Relaxed surfaces of Ta5W2Mo2B2 (Cmmm)

Miller indices refer to the conventional cell with roughly a = 3.2 Å, b = 31.2 Å, c = 3.2 Å. A slab's termination, or an adsorbate's site, needn't be the most stable one. Unless it was free, the lattice is the bulk crystal's, which may come from another functional.

A (111) slab (10 B, 10 Mo, 25 Ta and 10 W atoms), relaxed in r2SCAN:
55
Lattice="4.5437 0 0 1.1177 15.6754 0 0 0 25.0214" pbc="T T F"
B 1.056 8.656 7.581
Mo 1.084 11.032 7.627
Ta 3.298 9.408 7.682
Ta 3.391 12.626 7.805
W 1.14 14.251 7.91
Ta 2.3 0.188 8.001
W 4.564 1.775 8.116
Ta 2.274 3.424 8.237
Mo 4.526 5.002 8.261
B 4.497 7.485 8.354
Ta 2.222 6.708 8.506
B 3.365 8.404 9.77
Ta 1.096 9.221 9.856
Mo 3.378 10.858 9.899
Ta 1.128 12.455 10.021
W 3.412 14.061 10.124
Ta 0.03 0.011 10.244
W 2.298 1.635 10.328
Ta 4.563 3.265 10.441
Mo 2.282 4.859 10.539
Ta 4.543 6.513 10.68
B 2.265 7.325 10.77
B 1.144 8.219 12.011
Ta 3.414 9.027 12.084
Mo 1.148 10.675 12.194
Ta 3.422 12.265 12.305
W 1.152 13.886 12.405
Ta 3.426 15.511 12.511
W 4.582 1.46 12.617
Ta 2.312 3.081 12.716
Mo 4.586 4.671 12.827
Ta 2.321 6.32 12.937
B 4.59 7.127 13.01
B 3.469 8.022 14.251
Ta 1.191 8.833 14.341
Mo 3.452 10.488 14.482
Ta 1.171 12.082 14.58
W 3.436 13.711 14.693
Ta 1.161 15.335 14.778
W 2.323 1.285 14.898
Ta 4.606 2.891 15
Mo 2.356 4.488 15.122
Ta 4.638 6.125 15.166
B 2.369 6.942 15.252
Ta 3.512 8.639 16.515
B 1.237 7.861 16.668
Mo 1.208 10.345 16.76
Ta 3.46 11.923 16.784
W 1.17 13.571 16.905
Ta 3.434 15.158 17.02
W 4.595 1.095 17.111
Ta 2.343 2.721 17.217
Ta 2.436 5.938 17.339
Mo 4.65 4.315 17.395
B 4.678 6.69 17.441

A (101) slab (20 B, 20 Mo, 50 Ta and 20 W atoms), relaxed in r2SCAN:
110
Lattice="4.5437 0 0 0 31.2684 0 0 0 25.1219" pbc="T T F"
Ta 0.062 0 7.537
Ta 0.036 3.214 7.549
Mo 2.272 4.803 7.468
Mo 2.272 26.465 7.468
Ta 0.036 28.054 7.549
W 2.328 1.595 7.55
Ta 4.488 6.42 7.631
B 2.247 7.174 7.577
B 2.247 24.094 7.577
Ta 4.488 24.849 7.631
W 2.328 29.673 7.55
B 1.145 8.293 8.426
B 1.145 22.976 8.426
Mo 1.174 10.771 8.497
Ta 3.496 15.634 8.541
Mo 1.174 20.497 8.497
Ta 3.413 9.057 8.629
Ta 3.469 12.362 8.569
W 1.215 14.025 8.554
W 1.215 17.243 8.554
Ta 3.469 18.907 8.569
Ta 3.413 22.212 8.629
Ta 2.336 0 9.793
W 0.056 1.621 9.781
Ta 2.316 3.228 9.776
Mo 0.024 4.824 9.752
Ta 2.286 6.46 9.81
B 0.012 7.279 9.779
B 0.012 23.989 9.779
Ta 2.286 24.808 9.81
Mo 0.024 26.444 9.752
Ta 2.316 28.041 9.776
W 0.056 29.648 9.781
B 3.457 8.289 10.848
Ta 1.191 9.103 10.812
Mo 3.474 10.766 10.774
Ta 1.213 12.365 10.773
W 3.492 14 10.76
Ta 1.224 15.634 10.782
W 3.492 17.268 10.76
Ta 1.213 18.903 10.773
Mo 3.474 20.502 10.774
Ta 1.191 22.165 10.812
B 3.457 22.98 10.848
Ta 0.059 6.497 12.044
B 2.334 7.307 12.027
B 2.334 23.961 12.027
Ta 0.059 24.771 12.044
Ta 0.069 0 12.071
W 2.34 1.628 12.069
Ta 0.066 3.252 12.067
Mo 2.338 4.845 12.053
Mo 2.338 26.424 12.053
Ta 0.066 28.016 12.067
W 2.34 29.64 12.069
B 1.238 8.327 13.095
Ta 3.512 9.137 13.078
Mo 1.234 10.789 13.069
Ta 3.506 12.382 13.055
W 1.232 14.006 13.053
Ta 3.503 15.634 13.051
W 1.232 17.262 13.053
Ta 3.506 18.887 13.055
Mo 1.234 20.479 13.069
Ta 3.512 22.131 13.078
B 1.238 22.941 13.095
Ta 2.348 0 14.34
Ta 2.359 3.269 14.349
Mo 0.098 4.868 14.348
Ta 2.381 6.531 14.31
B 0.115 7.346 14.274
B 0.115 23.923 14.274
Ta 2.381 24.738 14.31
Mo 0.098 26.4 14.348
Ta 2.359 27.999 14.349
W 0.08 1.634 14.362
W 0.08 29.634 14.362
B 3.56 8.355 15.343
Ta 1.286 9.174 15.312
Ta 1.256 12.407 15.346
W 3.516 14.014 15.341
Ta 1.236 15.634 15.329
W 3.516 17.255 15.341
Ta 1.256 18.862 15.346
Ta 1.286 22.094 15.312
B 3.56 22.913 15.343
Mo 3.548 10.81 15.37
Mo 3.548 20.458 15.37
Ta 0.159 6.577 16.493
Ta 0.159 24.691 16.493
Ta 0.076 0 16.581
W 2.357 1.609 16.568
Ta 0.103 3.273 16.553
Mo 2.398 4.863 16.625
Mo 2.398 26.406 16.625
Ta 0.103 27.996 16.553
W 2.357 29.66 16.568
B 2.427 7.342 16.696
B 2.427 23.927 16.696
B 1.324 8.46 17.545
Ta 3.628 9.214 17.491
Ta 3.628 22.054 17.491
B 1.324 22.808 17.545
Ta 3.536 12.42 17.573
W 1.244 14.039 17.572
Ta 3.51 15.634 17.585
W 1.244 17.229 17.572
Ta 3.536 18.849 17.573
Mo 1.3 10.831 17.654
Mo 1.3 20.438 17.654

A (0 10 1) slab (10 B, 10 Mo, 25 Ta and 10 W atoms), relaxed in r2SCAN:
55
Lattice="3.187 0 0 -1.5935 22.5085 0 0 0 24.6292" pbc="T T F"
B 0 4.617 7.548
Mo 0 22.286 7.713
Ta 0 2.12 7.779
W 0 17.789 7.843
Ta 1.593 20.062 7.792
B 1.593 3.93 7.918
Mo 0 8.716 7.93
W 0 13.225 7.944
Ta 1.593 15.502 7.901
Ta 1.593 6.332 8.036
Ta 1.593 10.954 7.98
B 0 6.975 9.676
Mo 1.593 2.191 9.888
Ta 0 4.542 9.913
W 0 20.114 10.029
Ta 1.593 22.394 9.961
W 0 15.546 10.128
Ta 1.593 17.832 10.088
Ta 1.593 8.682 10.227
Mo 0 10.985 10.188
Ta 1.593 13.256 10.195
B 1.593 6.254 10.386
B 0 9.286 11.961
Ta 0 6.867 12.103
Ta 0 2.261 12.19
Mo 1.593 4.545 12.163
W 0 22.476 12.248
Ta 1.593 20.179 12.315
Ta 1.593 15.588 12.439
W 0 17.881 12.381
Ta 1.593 10.982 12.526
Mo 0 13.303 12.466
B 1.593 8.563 12.668
B 0 11.595 14.243
Ta 0 4.593 14.435
Mo 1.593 6.864 14.441
Ta 0 9.167 14.402
Ta 0 0.017 14.541
W 1.593 2.303 14.501
W 0 20.244 14.6
Ta 1.593 13.307 14.716
Mo 0 15.657 14.741
Ta 1.593 17.964 14.668
B 1.593 10.874 14.953
Ta 0 6.895 16.649
Ta 0 11.517 16.593
Ta 0 2.347 16.728
W 1.593 4.624 16.685
Mo 1.593 9.133 16.699
B 0 13.918 16.711
W 1.593 0.06 16.787
Ta 1.593 20.295 16.837
Ta 1.593 15.729 16.85
Mo 0 18.071 16.916
B 1.593 13.231 17.081

A (131) slab (20 B, 20 Mo, 50 Ta and 20 W atoms), relaxed in r2SCAN:
110
Lattice="4.5437 0 0 2.1625 32.0024 0 0 0 25.9972" pbc="T T F"
Ta 0.08 0.149 7.713
W 2.339 1.676 7.931
W 5.662 17.745 8.026
Ta 4.588 3.226 8.222
Ta 3.386 19.352 8.194
B 3.368 8.461 8.251
B 2.173 24.495 8.257
Mo 2.293 4.803 8.445
Ta 1.064 9.185 8.456
Mo 5.641 20.806 8.461
Ta 4.415 25.214 8.471
Mo 3.391 10.793 8.611
Mo 2.196 26.826 8.638
B 2.266 7.194 8.847
B 5.617 23.22 8.843
Ta 4.536 6.418 8.901
Ta 3.344 22.462 8.901
Ta 1.151 12.344 9.003
Ta 4.499 28.354 9.039
W 3.44 13.931 9.305
W 2.241 29.934 9.374
Ta 1.16 15.494 9.617
Ta 4.512 31.51 9.662
W 3.421 17.122 9.809
W 4.616 1.129 10.057
Ta 5.682 18.735 10.348
Ta 2.334 2.726 10.372
B 1.129 7.912 10.39
B 4.483 23.927 10.399
Ta 3.405 8.703 10.586
Mo 3.399 20.294 10.644
Ta 2.211 24.718 10.598
Mo 4.592 4.294 10.668
Mo 1.141 10.317 10.847
Mo 4.494 26.329 10.877
Ta 2.309 5.907 11.028
Ta 5.659 21.92 11.026
B 4.574 6.697 11.228
Ta 3.432 11.885 11.181
B 3.382 22.702 11.227
Ta 2.239 27.894 11.229
W 1.165 13.454 11.489
W 4.518 29.449 11.577
Ta 3.441 15.048 11.82
Ta 2.249 31.031 11.939
W 1.167 16.623 12.165
W 2.355 0.612 12.267
Ta 3.435 18.218 12.536
Ta 4.625 2.224 12.586
B 3.454 7.403 12.58
B 2.263 23.407 12.585
Ta 1.179 8.192 12.765
Ta 4.532 24.195 12.767
Mo 2.352 3.779 12.914
Mo 5.704 19.782 12.887
Mo 3.455 9.803 13.083
Mo 2.266 25.803 13.11
Ta 4.628 5.39 13.232
Ta 3.438 21.39 13.23
B 2.353 6.18 13.417
Ta 1.182 11.359 13.411
B 5.706 22.178 13.412
Ta 4.535 27.367 13.461
W 3.452 12.97 13.73
W 2.259 28.962 13.832
Ta 1.177 14.554 14.058
Ta 4.529 30.537 14.177
W 3.452 16.136 14.42
W 0.098 0.128 14.508
Ta 2.375 1.697 14.817
B 1.233 6.886 14.769
Ta 5.731 17.691 14.768
B 4.588 22.883 14.77
Ta 3.498 7.676 14.97
Ta 2.311 23.665 14.971
Mo 3.476 19.256 15.12
Mo 4.666 3.265 15.15
Mo 1.215 9.288 15.329
Ta 2.402 4.88 15.411
Ta 5.759 20.867 15.399
Mo 4.571 25.291 15.354
B 4.678 5.67 15.607
Ta 3.473 10.857 15.626
B 3.487 21.658 15.599
Ta 2.288 26.85 15.649
W 1.191 12.454 15.94
W 4.548 28.463 16.188
Ta 3.458 14.075 16.335
Ta 2.265 30.091 16.38
W 1.185 15.651 16.624
W 4.529 31.654 16.692
Ta 0.112 1.239 16.994
Ta 3.471 17.231 16.958
Ta 1.271 7.165 17.096
Ta 4.626 23.123 17.096
B 3.541 6.389 17.151
B 2.353 22.365 17.155
Mo 2.416 2.79 17.386
Mo 5.773 18.759 17.359
Ta 4.743 4.398 17.541
Ta 3.554 20.371 17.526
Mo 2.329 24.779 17.536
Mo 3.515 8.78 17.553
B 2.439 5.122 17.746
B 5.796 21.09 17.74
Ta 1.219 10.357 17.775
Ta 4.584 26.233 17.803
W 2.308 27.84 17.972
W 3.469 11.907 18.067
Ta 1.184 13.434 18.284

A (170) slab (8 B, 8 Mo, 20 Ta and 8 W atoms), relaxed in r2SCAN:
44
Lattice="3.2385 0 0 0 19.2054 0 0 0 25.5013" pbc="T T F"
Ta 0 18.209 7.657
Mo 1.619 16.043 7.813
Ta 0 13.778 8.236
B 1.619 0.36 8.607
W 1.619 11.547 8.586
Ta 0 9.314 8.912
W 1.619 7.091 9.254
B 1.619 17.932 9.32
Ta 0 4.854 9.567
Mo 1.619 2.606 9.82
Ta 0 16.397 10.092
Ta 0 0.293 10.282
Mo 1.619 14.129 10.376
Ta 0 11.901 10.779
W 1.619 9.657 11.13
B 1.619 17.874 11.133
Ta 0 7.424 11.455
W 1.619 5.174 11.762
B 1.619 16.127 11.838
Ta 0 2.922 12.07
Mo 1.619 0.706 12.51
Ta 0 14.545 12.64
Ta 0 17.618 12.861
Mo 1.619 12.251 12.991
Ta 0 10.034 13.431
W 1.619 7.783 13.739
B 1.619 16.035 13.663
Ta 0 5.533 14.047
W 1.619 3.3 14.372
B 1.619 14.288 14.369
Ta 0 1.056 14.722
Mo 1.619 18.033 15.125
Ta 0 12.663 15.219
Ta 0 15.765 15.409
Mo 1.619 10.351 15.681
Ta 0 8.103 15.934
W 1.619 5.866 16.247
B 1.619 14.23 16.181
Ta 0 3.643 16.589
W 1.619 1.41 16.915
B 1.619 12.597 16.894
Ta 0 18.384 17.266
Mo 1.619 16.119 17.689
Ta 0 13.953 17.844

A (151) slab (10 B, 10 Mo, 25 Ta and 10 W atoms), relaxed in r2SCAN:
55
Lattice="4.5437 0 0 1.0448 16.6336 0 0 0 26.7533" pbc="T T F"
Mo 0.965 14.704 7.712
Ta 3.263 16.121 8.117
W 4.489 0.898 8.632
B 3.188 11.335 8.934
Ta 2.222 2.428 9.15
Ta 0.911 12.083 9.164
Ta 4.324 9.299 9.333
B 2.082 10.089 9.497
Mo 3.225 13.658 9.468
W 4.492 3.9 9.698
Ta 2.206 5.416 10.197
Ta 0.98 15.183 10.165
W 2.22 0.082 10.7
Mo 4.455 6.905 10.714
B 0.983 10.561 10.937
Ta 4.497 1.595 11.253
Ta 2.156 8.467 11.271
Ta 3.254 11.332 11.263
B 4.419 9.228 11.603
Mo 0.979 12.868 11.72
W 2.227 3.117 11.783
Ta 4.497 4.642 12.317
Ta 3.263 14.358 12.278
Mo 2.221 6.115 12.843
W 1.002 15.882 12.831
B 3.305 9.747 13.03
Ta 1.025 10.505 13.328
Ta 2.235 0.776 13.377
Ta 4.49 7.679 13.425
B 2.21 8.437 13.724
W 4.513 2.303 13.923
Mo 3.295 12.07 13.91
Ta 1.018 13.542 14.437
Ta 2.252 3.827 14.476
Mo 4.536 5.317 15.033
W 3.289 15.067 14.971
B 1.096 8.956 15.15
Ta 2.261 6.853 15.49
Ta 3.36 9.717 15.482
Ta 5.562 16.59 15.5
B 4.533 7.623 15.816
Mo 1.06 11.28 16.04
W 2.251 1.469 16.054
Ta 4.535 3.001 16.588
Ta 3.309 12.768 16.556
W 1.023 14.285 17.055
Mo 2.29 4.527 17.285
B 3.434 8.095 17.256
Ta 1.191 8.885 17.42
Ta 4.605 6.101 17.59
Ta 3.294 15.756 17.603
B 2.327 6.85 17.819
W 4.525 0.654 18.121
Ta 2.252 2.064 18.636
Mo 4.55 3.481 19.042
